Relaxed structures from a DFT study of one P atom on free-standing pristine monolayer h-BN

They can include metastable forms, forms that only their symmetry keeps from distorting, and reference structures, such as a clean host or a free molecule. Many lattices were held, and may come from another functional. Learned potentials proposed many of the starting structures, and made any amorphous part.

A sheet (36 B, 36 N and 1 P atoms, net moment 1 μB), relaxed in r2SCAN+rVV10:
73
Lattice="14.9898 0 0 -7.4949 12.9816 0 0 0 14" pbc="T T F"
N -1.25 5.053 5.835
N 1.248 5.053 5.84
B -2.501 5.775 5.841
B -0.001 5.775 5.831
B 2.498 5.775 5.848
N -2.499 7.216 5.842
N -0.001 7.216 5.821
N 2.496 7.216 5.848
B -1.251 7.937 5.829
B 1.248 7.937 5.832
N -1.251 9.38 5.832
N 1.249 9.38 5.834
B -0.001 10.101 5.832
N -0.001 11.544 5.839
N 3.747 0.726 5.907
N 6.245 0.726 5.86
N 8.743 0.726 5.857
N 11.24 0.726 5.9
B 4.998 1.448 5.876
B 7.494 1.448 5.859
B 9.99 1.448 5.87
B -0.001 1.454 5.949
B 2.505 1.454 5.913
B 12.483 1.454 5.907
N -0.001 2.889 5.887
N 2.498 2.891 5.873
N 4.996 2.889 5.869
N 7.494 2.889 5.871
N 9.991 2.889 5.861
N 12.489 2.892 5.865
B -1.252 3.613 5.862
B 1.249 3.613 5.867
B 3.749 3.613 5.866
B 6.245 3.612 5.879
B 8.742 3.612 5.875
B 11.238 3.613 5.857
N 3.746 5.053 5.862
N 6.245 5.052 5.907
N 8.743 5.052 5.903
N 11.241 5.053 5.852
B 4.996 5.775 5.895
B 7.494 5.777 5.947
B 9.991 5.775 5.888
N 4.993 7.214 5.923
N 9.994 7.214 5.918
B -3.75 7.936 5.889
B 3.747 7.935 5.893
N -3.749 9.379 5.908
N 3.747 9.379 5.91
B -2.502 10.099 5.87
B 2.499 10.099 5.871
N -2.5 11.544 5.88
N 2.498 11.544 5.879
B -3.745 12.265 5.934
B -1.25 12.265 5.856
B 1.248 12.265 5.855
B 3.743 12.265 5.931
N 1.251 0.733 5.969
N 13.736 0.733 5.966
N 7.494 7.212 6.035
B 6.241 7.937 6.03
B 8.746 7.937 6.029
B -5.003 10.086 6.026
B 5 10.086 6.025
N -4.997 11.544 6.028
N 4.995 11.545 6.026
N 6.229 9.366 6.13
N 8.758 9.366 6.131
B -6.212 12.293 6.094
B 6.209 12.293 6.092
N 7.494 11.574 6.295
B 7.493 10.052 6.451
P 7.492 11.207 8.179

A sheet (36 B, 36 N and 1 P atoms, net moment 3 μB), relaxed in r2SCAN+rVV10:
73
Lattice="14.9898 0 0 -7.4949 12.9816 0 0 0 14" pbc="T T F"
N 1.263 0.713 5.337
N 11.257 0.714 5.345
N 13.755 0.713 5.306
B 0.014 1.434 5.327
B 12.505 1.435 5.329
N 0.014 2.876 5.346
N 12.506 2.877 5.344
N 5.011 11.531 5.349
N 7.509 11.531 5.344
B -6.232 12.253 5.346
B 6.26 12.252 5.33
N 3.761 0.713 5.358
N 6.26 0.713 5.365
N 8.758 0.713 5.363
B 2.512 1.435 5.35
B 5.011 1.435 5.361
B 7.509 1.435 5.362
B 10.007 1.435 5.355
N 2.512 2.877 5.356
N 5.01 2.877 5.359
N 7.509 2.877 5.36
N 10.007 2.877 5.355
B -1.235 3.598 5.352
B 1.263 3.598 5.359
B 3.761 3.598 5.362
B 6.26 3.598 5.36
B 8.758 3.598 5.359
B 11.256 3.598 5.356
N -1.235 5.04 5.37
N 1.263 5.04 5.373
N 3.762 5.041 5.37
N 6.26 5.041 5.363
N 8.758 5.041 5.362
N 11.257 5.04 5.365
B -2.484 5.761 5.374
B 0.014 5.761 5.377
B 2.512 5.762 5.377
B 5.011 5.762 5.369
B 7.509 5.762 5.364
B 10.007 5.762 5.367
N -2.484 7.204 5.382
N 0.014 7.204 5.388
N 2.512 7.204 5.384
N 5.011 7.204 5.373
N 7.509 7.204 5.367
N 10.007 7.204 5.372
B -3.733 7.925 5.377
B -1.235 7.925 5.388
B 1.263 7.925 5.389
B 3.761 7.925 5.379
B 6.26 7.925 5.368
B 8.758 7.925 5.368
N -3.733 9.368 5.377
N -1.235 9.368 5.389
N 1.263 9.368 5.389
N 3.762 9.368 5.377
N 6.26 9.368 5.364
N 8.758 9.368 5.365
B -4.983 10.089 5.367
B -2.484 10.089 5.381
B 0.014 10.089 5.387
B 2.512 10.089 5.38
B 5.011 10.089 5.364
B 7.509 10.089 5.358
N -4.983 11.531 5.359
N -2.484 11.531 5.373
N 0.014 11.531 5.38
N 2.512 11.531 5.37
B -3.734 12.252 5.363
B -1.235 12.253 5.373
B 1.263 12.253 5.372
B 3.762 12.253 5.354
P 13.885 0.576 8.694

A sheet (36 B, 36 N and 1 P atoms, net moment 3 μB), relaxed in r2SCAN+rVV10:
73
Lattice="14.9898 0 0 -7.4949 12.9816 0 0 0 14" pbc="T T F"
N 1.248 0.721 5.346
N 13.739 0.721 5.331
B -0.001 1.442 5.335
B 12.49 1.443 5.342
N -0.001 2.885 5.333
N 12.49 2.885 5.346
B -1.251 3.606 5.343
B 1.248 3.606 5.349
B 6.245 12.26 5.347
N 3.746 0.721 5.373
N 6.245 0.721 5.371
N 8.743 0.721 5.364
N 11.241 0.721 5.351
B 2.497 1.442 5.36
B 4.995 1.442 5.373
B 7.494 1.442 5.37
B 9.992 1.442 5.361
N 2.497 2.885 5.359
N 4.995 2.885 5.372
N 7.494 2.885 5.374
N 9.992 2.885 5.365
B 3.746 3.606 5.367
B 6.245 3.606 5.375
B 8.743 3.606 5.373
B 11.241 3.606 5.36
N -1.25 5.048 5.353
N 1.248 5.048 5.354
N 3.746 5.048 5.364
N 6.245 5.048 5.376
N 8.743 5.048 5.377
N 11.241 5.048 5.367
B -2.499 5.769 5.363
B -0.001 5.769 5.354
B 2.497 5.77 5.358
B 4.995 5.77 5.369
B 7.494 5.77 5.379
B 9.992 5.77 5.376
N -2.499 7.212 5.369
N -0.001 7.212 5.357
N 2.497 7.212 5.356
N 4.995 7.212 5.366
N 7.494 7.212 5.381
N 9.992 7.212 5.383
B -3.749 7.933 5.378
B -1.25 7.933 5.364
B 1.248 7.933 5.355
B 3.746 7.933 5.358
B 6.245 7.933 5.372
B 8.743 7.933 5.384
N -3.749 9.376 5.382
N -1.25 9.376 5.367
N 1.248 9.375 5.355
N 3.746 9.375 5.354
N 6.245 9.376 5.368
N 8.743 9.376 5.384
B -4.998 10.097 5.383
B -2.499 10.097 5.375
B -0.001 10.097 5.362
B 2.497 10.097 5.354
B 4.995 10.097 5.357
B 7.494 10.097 5.372
N -4.998 11.539 5.378
N -2.499 11.539 5.375
N -0.001 11.539 5.365
N 2.497 11.539 5.357
N 4.996 11.539 5.351
N 7.494 11.539 5.362
B -6.247 12.26 5.362
B -3.749 12.26 5.376
B -1.25 12.26 5.37
B 1.248 12.26 5.362
B 3.746 12.26 5.352
P -0.009 1.452 8.67

A sheet (36 B, 36 N and 1 P atoms, net moment 1 μB), relaxed in r2SCAN+rVV10:
73
Lattice="14.9898 0 0 -7.4949 12.9816 0 0 0 14" pbc="T T F"
N 7.492 10.335 5.733
P 7.493 11.979 6.028
B 7.493 9.742 7.034
B -6.146 12.385 7.354
B 6.143 12.386 7.355
N 6.229 9.334 7.631
N 8.759 9.334 7.629
N -4.995 11.563 7.634
N 4.992 11.563 7.636
B -5.008 10.101 7.699
B 5.006 10.101 7.701
N 1.26 0.774 7.796
N 13.727 0.774 7.797
B -0.001 1.485 7.891
N -3.762 9.397 7.949
B -3.751 12.278 7.9
B 3.749 12.278 7.901
N 3.744 0.739 8.012
N 11.243 0.739 8.014
B 2.504 1.476 8.016
B 12.483 1.476 8.017
N 7.494 7.216 8.043
B 6.235 7.928 7.964
B 8.753 7.928 7.962
N 3.76 9.398 7.952
B -2.509 10.114 8.021
B 2.506 10.115 8.023
N -2.507 11.558 8.011
N 2.504 11.558 8.013
N 6.242 0.736 8.145
N 8.745 0.737 8.145
B 4.993 1.457 8.138
B 9.994 1.457 8.139
N -0.001 2.906 8.12
N 4.993 7.226 8.145
N 9.995 7.225 8.143
B -3.753 7.956 8.091
B 3.75 7.956 8.094
N -1.256 9.397 8.11
N 1.253 9.397 8.111
B -0.001 10.116 8.109
N -0.001 11.557 8.105
B -1.254 12.277 8.093
B 1.251 12.277 8.094
B 7.494 1.457 8.187
N 2.498 2.907 8.182
N 4.993 2.898 8.228
N 7.494 2.898 8.245
N 9.994 2.898 8.23
N 12.49 2.907 8.183
B -1.251 3.629 8.19
B 1.249 3.629 8.19
B 3.747 3.625 8.237
B 11.24 3.625 8.238
N -1.251 5.071 8.248
N 1.248 5.071 8.248
B -2.501 5.793 8.241
B -0.001 5.793 8.238
B 2.499 5.793 8.242
B 4.995 5.786 8.235
B 7.494 5.783 8.196
B 9.992 5.786 8.234
N -2.503 7.237 8.186
N -0.001 7.236 8.208
N 2.5 7.237 8.188
B -1.252 7.956 8.167
B 1.25 7.956 8.168
B 6.244 3.62 8.254
B 8.743 3.62 8.254
N 3.746 5.067 8.267
N 6.244 5.063 8.253
N 8.744 5.063 8.253
N 11.242 5.067 8.266
